Relaxed crystal structures

Ba2SrBi6Ta6O27 (Immm), relaxed in r2SCAN:
{"group": "Immm", "cell": {"a": 3.925, "b": 11.78, "c": 24.777}, "sites": [["Ba", "4g", 0, 0.3335, 0], ["Sr", "2a", 0, 0, 0], ["Bi", "4i", 0, 0, 0.1983], ["Bi", "8l", 0, 0.3369, 0.2022], ["Ta", "4i", 0, 0, 0.4106], ["Ta", "8l", 0, 0.3359, 0.4131], ["O", "2c", 0.5, 0.5, 0], ["O", "4h", 0, 0.3307, 0.5], ["O", "4i", 0, 0, 0.3354], ["O", "4j", 0.5, 0, 0.0732], ["O", "4j", 0.5, 0, 0.2505], ["O", "4j", 0.5, 0, 0.4184], ["O", "8l", 0, 0.163, 0.0793], ["O", "8l", 0, 0.1678, 0.2501], ["O", "8l", 0, 0.1677, 0.4169], ["O", "8l", 0, 0.3502, 0.3378]]}

Cs3BiV2O8 (P-3m1), relaxed in r2SCAN:
{"group": "P-3m1", "cell": {"a": 6.182, "c": 8.303}, "sites": [["Cs", "1a", 0, 0, 0], ["Cs", "2d", "1/3", "2/3", 0.2808], ["Bi", "1b", 0, 0, 0.5], ["V", "2d", "1/3", "2/3", 0.7299], ["O", "2d", "1/3", "2/3", 0.9291], ["O", "6i", 0.1793, 0.8207, 0.6633]]}

CsBiMo2O8 (Pccm), relaxed in r2SCAN:
{"group": "Pccm", "cell": {"a": 5.117, "b": 9.598, "c": 8.233}, "sites": [["Cs", "2e", 0, 0, 0.25], ["Bi", "2g", 0, 0.5, 0.25], ["Mo", "4q", 0.4771, 0.3025, 0], ["O", "4q", 0.2588, 0.5676, 0], ["O", "4q", 0.3812, 0.8598, 0], ["O", "8r", 0.2655, 0.3091, 0.1717]]}

BiSc3(BO3)4 (R32), relaxed in r2SCAN:
{"group": "R32", "cell": {"a": 9.813, "c": 7.91}, "sites": [["Bi", "3a", 0, 0, 0], ["Sc", "9d", 0.5478, 0, 0], ["B", "3b", 0, 0, 0.5], ["B", "9e", 0.4525, 0, 0.5], ["O", "9e", 0.8597, 0, 0.5], ["O", "9e", 0.5921, 0, 0.5], ["O", "18f", 0.4559, 0.1416, 0.5123]]}

BiSc3(BO3)4 (R3), relaxed in r2SCAN:
{"group": "R3", "cell": {"a": 9.815, "c": 7.905}, "sites": [["Bi", "3a", 0, 0, -0.0002], ["Sc", "9b", 0.5499, 0.0036, -0.0006], ["B", "3a", 0, 0, 0.4985], ["B", "9b", 0.4488, -0.0061, 0.5044], ["O", "9b", 0.8561, -0.0074, 0.4991], ["O", "9b", 0.5934, 0.0045, 0.5], ["O", "9b", 0.4387, 0.1269, 0.5164], ["O", "9b", 0.1547, 0.4706, 0.4916]]}

Lu3Bi(BO3)4 (R3), relaxed in r2SCAN:
{"group": "R3", "cell": {"a": 10.047, "c": 8.257}, "sites": [["Bi", "3a", 0, 0, -0.0025], ["Lu", "9b", 0.5438, 0.008, -0.0005], ["B", "3a", 0, 0, 0.4976], ["B", "9b", 0.4534, -0.0105, 0.507], ["O", "9b", 0.8561, -0.0154, 0.4992], ["O", "9b", 0.5973, 0.0066, 0.5028], ["O", "9b", 0.432, 0.1122, 0.5111], ["O", "9b", 0.1609, 0.4878, 0.4983]]}

LuBiSc2(BO3)4 (P1), relaxed in r2SCAN:
{"group": "P1", "cell": {"a": 6.325, "b": 6.303, "c": 6.287, "alpha": 103.62, "beta": 103.07, "gamma": 103.11}, "sites": [["Bi", "1a", 0.0043, 0.0021, -0.0093], ["Lu", "1a", 0.548, 0.4622, 0.9952], ["Sc", "1a", 0.9982, 0.5486, 0.4572], ["Sc", "1a", 0.4514, 0.99, 0.5458], ["B", "1a", 0.4987, 0.4966, 0.4986], ["B", "1a", 0.9557, 0.0506, 0.5125], ["B", "1a", 0.5178, 0.9567, 0.0478], ["B", "1a", 0.0449, 0.5108, 0.9543], ["O", "1a", 0.3552, 0.6324, 0.5107], ["O", "1a", 0.4999, 0.3434, 0.622], ["O", "1a", 0.6436, 0.5167, 0.3665], ["O", "1a", 0.0951, 0.9119, 0.4999], ["O", "1a", 0.4843, 0.0889, 0.9069], ["O", "1a", 0.9177, 0.5003, 0.1028], ["O", "1a", 0.9588, 0.2068, 0.3954], ["O", "1a", 0.4033, 0.9435, 0.205], ["O", "1a", 0.1913, 0.3844, 0.945], ["O", "1a", 0.6642, 0.8248, 0.0152], ["O", "1a", 0.0142, 0.6456, 0.8095], ["O", "1a", 0.8083, 0.0207, 0.6471]]}

Lu2BiSc(BO3)4 (P1), relaxed in r2SCAN:
{"group": "P1", "cell": {"a": 6.353, "b": 6.384, "c": 6.34, "alpha": 103.03, "beta": 103.53, "gamma": 102.75}, "sites": [["Bi", "1a", -0.0103, 0.0095, -0.0031], ["Lu", "1a", 0.5452, 0.4589, 0.9883], ["Lu", "1a", 0.998, 0.5454, 0.4713], ["Sc", "1a", 0.4526, 0.9919, 0.5449], ["B", "1a", 0.4986, 0.4962, 0.497], ["B", "1a", 0.9542, 0.0428, 0.5113], ["B", "1a", 0.5151, 0.9592, 0.0504], ["B", "1a", 0.0416, 0.5204, 0.9587], ["O", "1a", 0.3668, 0.64, 0.5222], ["O", "1a", 0.503, 0.3424, 0.6189], ["O", "1a", 0.6297, 0.5089, 0.3545], ["O", "1a", 0.1006, 0.914, 0.5044], ["O", "1a", 0.4907, 0.0908, 0.9078], ["O", "1a", 0.9156, 0.4865, 0.1015], ["O", "1a", 0.9495, 0.1904, 0.3876], ["O", "1a", 0.4003, 0.9519, 0.2058], ["O", "1a", 0.1907, 0.4035, 0.9275], ["O", "1a", 0.6592, 0.8239, 0.0221], ["O", "1a", -0.0002, 0.6658, 0.829], ["O", "1a", 0.8068, 0.0139, 0.6436]]}

YBiSc2(BO3)4 (P1), relaxed in HSEsol:
{"group": "P1", "cell": {"a": 6.316, "b": 6.269, "c": 6.24, "alpha": 104.18, "beta": 102.42, "gamma": 102.71}, "sites": [["Bi", "1a", 0.0081, 0.0043, -0.0195], ["Y", "1a", 0.5435, 0.4747, 0.9998], ["Sc", "1a", 0.9985, 0.5484, 0.4563], ["Sc", "1a", 0.4508, 0.9889, 0.5475], ["B", "1a", 0.4989, 0.4966, 0.5019], ["B", "1a", 0.9572, 0.0533, 0.5124], ["B", "1a", 0.5229, 0.9603, 0.0472], ["B", "1a", 0.0385, 0.5108, 0.952], ["O", "1a", 0.354, 0.6319, 0.5139], ["O", "1a", 0.4957, 0.3389, 0.6192], ["O", "1a", 0.6486, 0.5216, 0.3748], ["O", "1a", 0.0974, 0.914, 0.5062], ["O", "1a", 0.4752, 0.092, 0.9102], ["O", "1a", 0.9153, 0.5059, 0.1053], ["O", "1a", 0.9619, 0.2068, 0.3929], ["O", "1a", 0.4138, 0.9293, 0.2061], ["O", "1a", 0.1814, 0.38, 0.9396], ["O", "1a", 0.6748, 0.8367, 0.0039], ["O", "1a", 0.0096, 0.6439, 0.8066], ["O", "1a", 0.808, 0.0249, 0.6472]]}

YBiSc2(BO3)4 (P1), relaxed in r2SCAN:
{"group": "P1", "cell": {"a": 6.364, "b": 6.321, "c": 6.29, "alpha": 104, "beta": 102.61, "gamma": 102.71}, "sites": [["Bi", "1a", 0.0082, 0.0034, -0.0171], ["Y", "1a", 0.5441, 0.4723, 0.9984], ["Sc", "1a", 0.9988, 0.548, 0.4569], ["Sc", "1a", 0.4508, 0.9882, 0.5465], ["B", "1a", 0.4987, 0.4957, 0.5007], ["B", "1a", 0.9571, 0.0524, 0.5125], ["B", "1a", 0.5227, 0.9597, 0.0475], ["B", "1a", 0.0396, 0.5098, 0.953], ["O", "1a", 0.3548, 0.631, 0.5136], ["O", "1a", 0.4954, 0.3381, 0.6175], ["O", "1a", 0.6479, 0.5208, 0.3743], ["O", "1a", 0.0966, 0.9134, 0.5043], ["O", "1a", 0.4769, 0.0902, 0.9094], ["O", "1a", 0.9166, 0.5046, 0.1052], ["O", "1a", 0.9618, 0.2074, 0.3954], ["O", "1a", 0.4131, 0.9315, 0.2058], ["O", "1a", 0.1822, 0.3796, 0.9411], ["O", "1a", 0.6742, 0.8357, 0.0077], ["O", "1a", 0.0114, 0.6427, 0.8077], ["O", "1a", 0.8082, 0.0234, 0.6464]]}

YBiSc2(BO3)4 (R-3), relaxed in r2SCAN:
{"group": "R-3", "cell": {"a": 4.908, "c": 32.096}, "sites": [["Y", "3a", 0, 0, 0], ["Bi", "3b", 0, 0, 0.5], ["Sc", "6c", 0, 0, 0.2515], ["B", "6c", 0, 0, 0.1211], ["B", "6c", 0, 0, 0.3768], ["O", "18f", 0.0181, 0.2896, 0.3762], ["O", "18f", 0.0345, 0.2959, 0.8783]]}

BiSc3(BO3)4 (R-3), relaxed in r2SCAN:
{"group": "R-3", "cell": {"a": 4.85, "c": 31.522}, "sites": [["Sc", "3a", 0, 0, 0], ["Bi", "3b", 0, 0, 0.5], ["Sc", "6c", 0, 0, 0.2544], ["B", "6c", 0, 0, 0.1195], ["B", "6c", 0, 0, 0.3731], ["O", "18f", -0.0045, 0.2827, 0.3732], ["O", "18f", 0.0357, 0.2991, 0.8797]]}

YBiSc2(BO3)4 (P-1), relaxed in r2SCAN:
{"group": "P-1", "cell": {"a": 9.816, "b": 4.908, "c": 6.052, "alpha": 89.98, "beta": 66.11, "gamma": 119.97}, "sites": [["Bi", "1a", 0, 0, 0], ["Y", "1d", 0.5, 0, 0], ["Sc", "1g", 0, 0.5, 0.5], ["Sc", "1h", 0.5, 0.5, 0.5], ["B", "2i", 0.7526, 0.7529, 0.7338], ["B", "2i", 0.2587, 0.7584, 0.7323], ["O", "2i", 0.8868, 0.727, 0.7312], ["O", "2i", 0.3885, 0.7291, 0.7417], ["O", "2i", 0.7628, 0.0428, 0.7405], ["O", "2i", 0.2725, 0.0516, 0.7327], ["O", "2i", 0.6057, 0.4805, 0.7398], ["O", "2i", 0.1106, 0.4959, 0.7333]]}

BiSc3(BO3)4 (C2/c), relaxed in r2SCAN:
{"group": "C2/c", "cell": {"a": 7.707, "b": 9.848, "c": 12.463, "beta": 111.68}, "sites": [["Bi", "4e", 0, 0.2788, 0.25], ["Sc", "4e", 0, 0.8245, 0.25], ["Sc", "8f", 0.2732, 0.0007, 0.4755], ["B", "8f", 0.4962, 0.2735, 0.5], ["B", "8f", 0.7268, 0.0517, 0.2736], ["O", "8f", 0.5017, 0.1341, 0.5012], ["O", "8f", 0.4172, 0.3378, 0.5695], ["O", "8f", 0.5684, 0.3469, 0.4323], ["O", "8f", 0.796, 0.9791, 0.2044], ["O", "8f", 0.6707, 0.9826, 0.3506], ["O", "8f", 0.7147, 0.191, 0.2625]]}

BiSc3(BO3)4 (C2/c), relaxed in r2SCAN:
{"group": "C2/c", "cell": {"a": 7.708, "b": 9.848, "c": 11.989, "beta": 105}, "sites": [["Bi", "4e", 0, 0.0287, 0.25], ["Sc", "4e", 0, 0.5745, 0.25], ["Sc", "8f", 0.0477, 0.2493, 0.5245], ["B", "8f", 0.2032, 0.3018, 0.2264], ["B", "8f", 0.2462, 0.0235, 0], ["O", "8f", 0.0702, 0.2326, 0.1494], ["O", "8f", 0.0977, 0.0878, 0.9305], ["O", "8f", 0.1139, 0.4031, 0.9323], ["O", "8f", 0.1584, 0.2709, 0.7045], ["O", "8f", 0.2022, 0.441, 0.2375], ["O", "8f", 0.2495, 0.3841, 0.5012]]}

BiSc3(BO3)4 (R-3), relaxed in r2SCAN:
{"group": "R-3", "cell": {"a": 4.848, "c": 63.131}, "sites": [["Sc", "3a", 0, 0, 0], ["Sc", "3b", 0, 0, 0.5], ["Sc", "6c", 0, 0, 0.127], ["Sc", "6c", 0, 0, 0.2457], ["Bi", "6c", 0, 0, 0.3771], ["B", "6c", 0, 0, 0.0673], ["B", "6c", 0, 0, 0.1865], ["B", "6c", 0, 0, 0.3132], ["B", "6c", 0, 0, 0.4405], ["O", "18f", 0.2998, 0.0375, 0.0669], ["O", "18f", -0.2858, -0.0007, 0.1865], ["O", "18f", 0.2964, 0.0292, 0.313], ["O", "18f", -0.2823, 0.0056, 0.4404]]}
